Relaxed structures from a DFT study of interstitial Fe at the 30° Shockley partial in Si (Fd-3m)

They can include metastable forms and reference structures, such as a clean host or a free molecule. Learned potentials proposed many of the starting structures, and made any amorphous part.

The defect in the dipole's cell (FeSi576, charge +1, net moment 3 μB), relaxed in r2SCAN:
577
Lattice="20.5541 -18.8822 0.9265 19.5229 18.8822 -0.7957 0 0 15.3992" pbc="T T T"
Si 11.993 9.029 -0.32
Si 27.567 9.823 -0.261
Si 16.499 5.888 -0.152
Si 25.376 6.673 -0.184
Si 25.362 9.021 -0.185
Si 14.232 9.81 -0.203
Si 14.259 12.177 -0.182
Si 16.551 3.532 -0.086
Si 23.225 3.529 -0.073
Si 23.169 5.881 -0.127
Si 18.724 6.667 -0.124
Si 18.707 9.024 -0.138
Si 20.93 9.807 -0.134
Si 20.939 12.163 -0.105
Si 23.159 12.948 -0.132
Si 16.501 12.952 -0.116
Si 23.194 15.305 -0.065
Si 21.017 2.738 -0.047
Si 16.56 15.311 -0.043
Si 18.802 16.105 -0.017
Si 12.38 -0.411 0.14
Si 18.913 -0.399 0.081
Si 14.552 0.389 0.067
Si 21.117 0.385 0.06
Si 12.423 -2.778 0.266
Si 25.757 -2.75 0.251
Si 28.089 -6.661 0.402
Si 10.289 -6.034 0.435
Si 10.285 -3.726 0.436
Si 30.33 -3.446 0.442
Si 30.324 -5.838 0.502
Si 8.05 -6.727 0.558
Si 5.878 -2.775 0.671
Si 32.599 -2.718 0.827
Si 5.952 -0.393 0.849
Si 3.788 0.408 0.941
Si 39.553 -0.409 1.067
Si 37.363 0.396 1.119
Si 4.066 2.763 1.162
Si 6.334 3.529 1.243
Si 32.825 -0.376 1.279
Si 6.377 5.894 1.318
Si 33.135 3.611 1.427
Si 33.136 5.948 1.475
Si 8.626 6.647 1.517
Si 30.932 2.861 1.635
Si 28.694 6.709 1.6
Si 28.694 9.051 1.634
Si 10.876 9.839 1.577
Si 9.186 -0.624 1.716
Si 10.95 2.694 1.679
Si 13.136 5.88 1.679
Si 26.5 5.898 1.726
Si 15.357 9.03 1.736
Si 24.253 9.8 1.75
Si 13.174 3.516 1.761
Si 26.543 3.55 1.778
Si 19.841 5.88 1.81
Si 15.366 6.668 1.758
Si 22.057 6.666 1.798
Si 22.037 9.018 1.788
Si 17.589 9.809 1.783
Si 24.254 12.149 1.776
Si 17.607 12.169 1.812
Si 19.836 12.953 1.829
Si 28.826 -0.384 1.936
Si 24.476 0.387 1.936
Si 17.679 2.743 1.862
Si 24.349 2.74 1.851
Si 19.896 3.526 1.867
Si 19.888 15.31 1.901
Si 22.113 16.106 1.883
Si 15.596 -0.4 2.041
Si 22.271 -0.403 1.975
Si 11.246 0.368 2.036
Si 17.802 0.391 2.003
Si 17.969 -16.117 2.094
Si 20.193 -15.32 2.077
Si 20.242 -12.963 2.149
Si 20.178 -3.536 2.112
Si 15.726 -2.754 2.127
Si 22.396 -2.755 2.117
Si 15.825 -12.155 2.203
Si 22.471 -12.179 2.166
Si 15.825 -9.807 2.228
Si 22.487 -9.82 2.196
Si 18.041 -9.025 2.191
Si 24.72 -9.042 2.243
Si 18.017 -6.673 2.178
Si 24.709 -6.68 2.221
Si 13.573 -5.905 2.242
Si 20.234 -5.891 2.169
Si 13.528 -3.552 2.192
Si 26.901 -3.53 2.217
Si 11.39 -9.064 2.346
Si 26.94 -5.893 2.299
Si 9.17 -2.884 2.328
Si 29.126 -2.71 2.298
Si 30.887 0.604 2.258
Si 29.201 -9.852 2.401
Si 11.377 -6.725 2.37
Si 31.451 -6.66 2.461
Si 6.941 -5.955 2.498
Si 6.962 -3.616 2.547
Si 33.7 -5.905 2.66
Si 33.745 -3.54 2.735
Si 7.256 0.365 2.697
Si 36.014 -2.775 2.816
Si 2.717 -0.407 2.859
Si 0.527 0.398 2.911
Si 36.292 -0.42 3.037
Si 34.128 0.381 3.129
Si 7.478 2.706 3.151
Si 34.209 2.761 3.303
Si 32.034 6.713 3.426
Si 9.748 3.433 3.536
Si 29.802 3.688 3.529
Si 9.753 5.824 3.476
Si 29.787 6.04 3.544
Si 11.993 9.03 3.531
Si 11.988 6.649 3.577
Si 14.231 9.814 3.649
Si 27.578 9.816 3.577
Si 14.317 2.736 3.727
Si 27.644 2.738 3.692
Si 16.493 5.884 3.699
Si 23.179 5.885 3.721
Si 18.719 6.666 3.726
Si 25.39 6.674 3.656
Si 18.705 9.023 3.71
Si 25.367 9.025 3.666
Si 20.929 9.808 3.715
Si 14.253 12.184 3.674
Si 20.944 12.165 3.742
Si 16.495 12.954 3.74
Si 23.167 12.951 3.716
Si 27.693 0.374 3.843
Si 21.023 2.739 3.801
Si 16.543 3.526 3.766
Si 23.231 3.532 3.767
Si 16.548 15.313 3.817
Si 23.215 15.309 3.78
Si 18.788 16.106 3.839
Si 18.955 -0.397 3.919
Si 25.517 -0.407 3.909
Si 14.439 0.386 3.948
Si 21.16 0.387 3.897
Si 21.278 -16.117 3.995
Si 16.891 -15.314 4.044
Si 23.52 -15.322 4.021
Si 19.057 -2.751 4.026
Si 12.226 -0.428 4.046
Si 16.922 -12.958 4.108
Si 23.576 -12.963 4.094
Si 19.141 -12.172 4.083
Si 19.147 -9.816 4.113
Si 21.371 -9.034 4.117
Si 21.35 -6.678 4.103
Si 16.905 -5.892 4.105
Si 23.576 -5.901 4.131
Si 16.849 -3.539 4.052
Si 23.523 -3.545 4.064
Si 12.417 -2.774 4.122
Si 25.743 -2.754 4.105
Si 25.819 -12.189 4.16
Si 12.511 -9.834 4.239
Si 25.844 -9.821 4.182
Si 14.717 -9.029 4.163
Si 14.694 -6.679 4.155
Si 28.084 -9.042 4.298
Si 28.092 -6.662 4.25
Si 10.247 -5.913 4.291
Si 30.331 -5.845 4.347
Si 10.226 -3.551 4.3
Si 30.345 -3.457 4.285
Si 8.046 -6.718 4.407
Si 5.918 -2.792 4.513
Si 6.132 -0.43 4.636
Si 32.628 -2.735 4.657
Si 3.925 0.391 4.744
Si 30.926 0.594 4.706
Si 32.987 -0.402 5.026
Si 39.493 -0.409 4.957
Si 37.3 0.395 5.021
Si 4.084 2.755 5.002
Si 6.347 3.519 5.076
Si 33.146 3.62 5.245
Si 6.386 5.887 5.159
Si 33.15 5.952 5.32
Si 30.963 2.829 5.403
Si 8.631 6.645 5.363
Si 10.875 9.841 5.429
Si 10.922 2.68 5.544
Si 13.126 5.869 5.533
Si 28.67 6.827 5.472
Si 28.7 9.147 5.521
Si 13.158 3.501 5.615
Si 26.52 3.524 5.638
Fe 28.759 4.435 5.592
Si 26.49 5.929 5.593
Si 15.36 6.661 5.608
Si 22.059 6.665 5.645
Si 15.355 9.024 5.584
Si 22.034 9.017 5.636
Si 17.588 9.805 5.632
Si 24.25 9.798 5.6
Si 24.249 12.146 5.63
Si 28.986 -0.377 5.689
Si 17.683 2.745 5.708
Si 24.315 2.74 5.712
Si 19.899 3.528 5.714
Si 19.843 5.882 5.657
Si 17.611 12.164 5.659
Si 19.84 12.952 5.675
Si 19.895 15.309 5.743
Si 22.123 16.107 5.724
Si 15.632 -0.399 5.846
Si 17.828 0.393 5.824
Si 24.447 0.384 5.835
Si 20.186 -15.319 5.935
Si 22.245 -0.401 5.856
Si 17.959 -16.118 5.954
Si 20.237 -12.962 6.002
Si 15.836 -12.152 6.047
Si 22.467 -12.175 6.019
Si 22.488 -9.815 6.046
Si 18.042 -9.024 6.043
Si 18.015 -6.672 6.033
Si 20.233 -5.891 6.022
Si 13.537 -3.551 6.041
Si 20.176 -3.536 5.965
Si 15.734 -2.752 5.969
Si 22.393 -2.755 5.971
Si 11.09 0.348 5.987
Si 15.826 -9.805 6.079
Si 24.722 -9.036 6.095
Si 24.715 -6.673 6.071
Si 13.584 -5.902 6.085
Si 26.949 -5.884 6.146
Si 26.916 -3.517 6.064
Si 29.155 -2.705 6.135
Si 29.202 -9.854 6.25
Si 11.415 -9.051 6.174
Si 11.386 -6.715 6.173
Si 31.446 -6.658 6.316
Si 9.144 -2.874 6.306
Si 6.934 -5.958 6.356
Si 6.943 -3.62 6.425
Si 33.691 -5.898 6.519
Si 33.732 -3.529 6.602
Si 35.995 -2.766 6.676
Si 2.779 -0.406 6.656
Si 0.586 0.398 6.721
Si 7.091 0.394 6.651
Si 36.154 -0.402 6.932
Si 9.142 -0.621 6.961
Si 33.945 0.42 7.041
Si 7.449 2.724 7.021
Si 34.164 2.781 7.159
Si 9.746 5.83 7.33
Si 32.022 6.707 7.255
Si 9.733 3.442 7.392
Si 29.894 3.452 7.437
Si 29.817 5.894 7.367
Si 11.984 6.649 7.428
Si 11.993 9.029 7.38
Si 16.499 5.888 7.548
Si 25.376 6.668 7.535
Si 25.357 9.019 7.515
Si 14.232 9.81 7.496
Si 27.556 9.839 7.459
Si 14.259 12.178 7.518
Si 27.852 0.398 7.625
Si 14.331 2.736 7.574
Si 27.658 2.741 7.577
Si 16.55 3.532 7.614
Si 23.22 3.533 7.638
Si 23.165 5.884 7.575
Si 18.724 6.668 7.576
Si 18.706 9.024 7.561
Si 20.929 9.807 7.566
Si 20.939 12.163 7.594
Si 23.158 12.949 7.569
Si 16.501 12.952 7.583
Si 23.193 15.305 7.634
Si 25.635 -0.403 7.733
Si 21.013 2.737 7.653
Si 16.56 15.311 7.657
Si 18.802 16.106 7.682
Si 21.292 -16.117 7.839
Si 12.38 -0.41 7.84
Si 18.912 -0.4 7.781
Si 14.552 0.389 7.767
Si 21.117 0.384 7.762
Si 16.866 -15.317 7.897
Si 23.531 -15.324 7.861
Si 23.582 -12.965 7.938
Si 19.134 -12.173 7.936
Si 16.84 -3.538 7.904
Si 23.531 -3.538 7.913
Si 19.048 -2.753 7.879
Si 16.912 -12.96 7.962
Si 25.825 -12.195 8.005
Si 19.147 -9.816 7.963
Si 25.846 -9.825 8.029
Si 14.71 -9.036 8.015
Si 21.372 -9.033 7.968
Si 14.682 -6.685 8.009
Si 21.355 -6.676 7.952
Si 16.894 -5.893 7.957
Si 23.582 -5.896 7.98
Si 12.424 -2.777 7.966
Si 25.758 -2.753 7.953
Si 12.495 -9.823 8.098
Si 28.084 -9.043 8.147
Si 28.089 -6.662 8.102
Si 10.29 -6.032 8.137
Si 10.285 -3.723 8.137
Si 30.331 -3.447 8.145
Si 30.324 -5.839 8.203
Si 8.047 -6.712 8.261
Si 5.877 -2.773 8.371
Si 32.601 -2.717 8.528
Si 5.952 -0.392 8.549
Si 3.787 0.409 8.64
Si 39.552 -0.409 8.766
Si 37.361 0.396 8.818
Si 4.066 2.763 8.862
Si 6.334 3.529 8.943
Si 32.825 -0.376 8.982
Si 6.377 5.894 9.018
Si 33.142 3.617 9.132
Si 33.129 5.953 9.175
Si 8.626 6.647 9.217
Si 28.69 6.707 9.297
Si 28.693 9.05 9.334
Si 10.876 9.839 9.278
Si 9.186 -0.624 9.417
Si 10.95 2.694 9.379
Si 30.946 2.883 9.423
Si 13.136 5.88 9.379
Si 26.498 5.894 9.443
Si 15.356 9.03 9.435
Si 13.174 3.516 9.461
Si 26.543 3.545 9.495
Si 19.839 5.88 9.51
Si 15.366 6.668 9.457
Si 22.056 6.665 9.502
Si 22.035 9.017 9.488
Si 17.589 9.809 9.483
Si 24.251 9.799 9.452
Si 24.253 12.149 9.475
Si 17.607 12.169 9.511
Si 19.836 12.953 9.529
Si 28.831 -0.379 9.643
Si 24.478 0.386 9.64
Si 17.678 2.743 9.562
Si 24.347 2.739 9.555
Si 19.895 3.526 9.569
Si 19.887 15.31 9.6
Si 22.113 16.106 9.583
Si 15.596 -0.4 9.741
Si 22.272 -0.404 9.676
Si 11.246 0.368 9.736
Si 17.801 0.39 9.703
Si 17.966 -16.117 9.794
Si 20.192 -15.32 9.777
Si 20.241 -12.963 9.849
Si 20.178 -3.537 9.812
Si 15.726 -2.754 9.827
Si 22.396 -2.756 9.817
Si 15.821 -12.153 9.898
Si 22.471 -12.179 9.866
Si 15.826 -9.806 9.93
Si 22.488 -9.819 9.895
Si 18.042 -9.025 9.891
Si 24.72 -9.041 9.943
Si 18.017 -6.673 9.879
Si 24.71 -6.679 9.921
Si 13.572 -5.906 9.942
Si 20.234 -5.891 9.869
Si 13.528 -3.552 9.892
Si 26.904 -3.528 9.919
Si 11.389 -9.065 10.049
Si 26.941 -5.892 10
Si 9.17 -2.883 10.029
Si 29.129 -2.707 9.999
Si 30.895 0.605 9.968
Si 29.201 -9.852 10.101
Si 11.377 -6.726 10.071
Si 31.451 -6.66 10.162
Si 6.94 -5.951 10.205
Si 6.96 -3.613 10.248
Si 33.7 -5.906 10.36
Si 33.746 -3.541 10.436
Si 7.256 0.365 10.397
Si 36.014 -2.775 10.516
Si 2.717 -0.407 10.559
Si 0.526 0.398 10.611
Si 36.293 -0.42 10.737
Si 34.129 0.382 10.83
Si 7.478 2.706 10.851
Si 34.21 2.762 11.011
Si 32.028 6.72 11.122
Si 9.748 3.433 11.236
Si 9.753 5.824 11.176
Si 29.789 6.032 11.24
Si 11.993 9.03 11.231
Si 29.782 3.727 11.275
Si 11.988 6.649 11.277
Si 14.231 9.814 11.349
Si 27.582 9.806 11.287
Si 14.317 2.736 11.427
Si 27.651 2.763 11.417
Si 16.493 5.883 11.399
Si 23.178 5.88 11.423
Si 18.719 6.665 11.427
Si 25.386 6.675 11.374
Si 18.705 9.023 11.41
Si 25.367 9.024 11.364
Si 20.929 9.808 11.416
Si 14.253 12.183 11.373
Si 20.944 12.165 11.442
Si 16.495 12.954 11.44
Si 23.167 12.951 11.416
Si 27.694 0.396 11.539
Si 21.025 2.739 11.501
Si 16.543 3.526 11.466
Si 23.232 3.527 11.477
Si 16.549 15.313 11.516
Si 23.215 15.308 11.479
Si 18.788 16.106 11.539
Si 18.955 -0.397 11.618
Si 25.523 -0.403 11.613
Si 14.439 0.386 11.648
Si 21.16 0.387 11.598
Si 21.277 -16.116 11.694
Si 16.891 -15.314 11.745
Si 23.519 -15.322 11.72
Si 19.057 -2.751 11.726
Si 12.226 -0.429 11.746
Si 16.915 -12.958 11.807
Si 23.576 -12.963 11.794
Si 19.136 -12.172 11.782
Si 19.147 -9.815 11.813
Si 21.371 -9.034 11.817
Si 21.351 -6.678 11.802
Si 16.905 -5.891 11.805
Si 23.577 -5.9 11.831
Si 16.849 -3.539 11.752
Si 23.524 -3.544 11.765
Si 12.416 -2.775 11.822
Si 25.744 -2.75 11.805
Si 25.818 -12.188 11.86
Si 12.512 -9.831 11.945
Si 25.844 -9.821 11.882
Si 14.716 -9.027 11.864
Si 14.695 -6.678 11.855
Si 28.084 -9.042 11.998
Si 28.093 -6.662 11.951
Si 10.245 -5.915 11.993
Si 30.331 -5.843 12.048
Si 10.226 -3.554 12
Si 30.346 -3.454 11.987
Si 8.048 -6.728 12.106
Si 5.918 -2.791 12.215
Si 6.132 -0.43 12.337
Si 32.63 -2.736 12.357
Si 3.924 0.391 12.444
Si 30.936 0.608 12.425
Si 32.989 -0.406 12.727
Si 39.494 -0.409 12.656
Si 37.301 0.395 12.721
Si 4.084 2.755 12.701
Si 6.347 3.519 12.776
Si 6.386 5.887 12.859
Si 33.137 3.615 12.952
Si 33.142 5.951 13.022
Si 30.94 2.859 13.086
Si 8.631 6.645 13.062
Si 10.875 9.841 13.128
Si 10.922 2.68 13.244
Si 13.126 5.869 13.232
Si 28.693 6.726 13.203
Si 28.689 9.061 13.209
Si 13.158 3.501 13.315
Si 26.538 3.546 13.34
Si 26.499 5.898 13.292
Si 15.36 6.661 13.308
Si 22.058 6.663 13.345
Si 15.355 9.024 13.284
Si 22.036 9.016 13.335
Si 17.589 9.804 13.332
Si 24.251 9.798 13.299
Si 24.25 12.146 13.329
Si 28.985 -0.363 13.391
Si 17.684 2.744 13.408
Si 24.342 2.742 13.411
Si 19.899 3.527 13.414
Si 19.842 5.881 13.357
Si 17.611 12.164 13.358
Si 19.841 12.951 13.375
Si 19.895 15.309 13.443
Si 22.123 16.106 13.423
Si 15.632 -0.401 13.545
Si 17.828 0.392 13.523
Si 24.441 0.388 13.532
Si 20.187 -15.319 13.634
Si 22.245 -0.405 13.555
Si 17.961 -16.118 13.654
Si 20.235 -12.961 13.701
Si 15.828 -12.153 13.747
Si 22.465 -12.174 13.718
Si 22.488 -9.815 13.746
Si 18.041 -9.025 13.743
Si 18.015 -6.673 13.732
Si 20.232 -5.892 13.721
Si 13.534 -3.555 13.74
Si 20.175 -3.538 13.664
Si 15.732 -2.754 13.669
Si 22.391 -2.757 13.67
Si 11.09 0.348 13.686
Si 15.825 -9.805 13.779
Si 24.722 -9.035 13.794
Si 24.715 -6.672 13.77
Si 13.578 -5.907 13.784
Si 26.95 -5.882 13.846
Si 26.917 -3.514 13.763
Si 29.154 -2.694 13.834
Si 29.202 -9.854 13.949
Si 11.389 -9.065 13.873
Si 11.381 -6.729 13.872
Si 31.446 -6.658 14.015
Si 9.144 -2.874 14.006
Si 6.937 -5.963 14.055
Si 6.944 -3.625 14.125
Si 33.691 -5.899 14.219
Si 33.732 -3.53 14.301
Si 35.995 -2.767 14.376
Si 2.779 -0.406 14.356
Si 0.586 0.398 14.421
Si 7.091 0.394 14.351
Si 36.157 -0.403 14.633
Si 9.142 -0.622 14.66
Si 33.949 0.419 14.739
Si 7.449 2.724 14.721
Si 34.168 2.78 14.857
Si 9.746 5.83 15.03
Si 32.032 6.719 14.968
Si 9.733 3.442 15.091
Si 29.848 3.548 15.082
Si 29.835 5.907 15.079
Si 11.984 6.649 15.127
Si 27.844 0.415 15.329
Si 14.331 2.736 15.273
Si 27.661 2.76 15.255
Si 25.633 -0.401 15.428
Si 21.292 -16.117 15.538
Si 16.869 -15.317 15.597
Si 23.532 -15.324 15.561
Si 23.582 -12.965 15.637
Si 19.133 -12.174 15.635
Si 16.841 -3.537 15.603
Si 23.531 -3.538 15.612
Si 19.049 -2.752 15.578
Si 16.91 -12.96 15.66
Si 25.824 -12.194 15.704
Si 19.147 -9.817 15.663
Si 25.846 -9.825 15.729
Si 14.711 -9.031 15.714
Si 21.371 -9.033 15.668
Si 14.684 -6.682 15.707
Si 21.355 -6.676 15.651
Si 16.895 -5.891 15.656
Si 23.582 -5.896 15.679
Si 12.497 -9.817 15.792
Si 28.084 -9.042 15.847
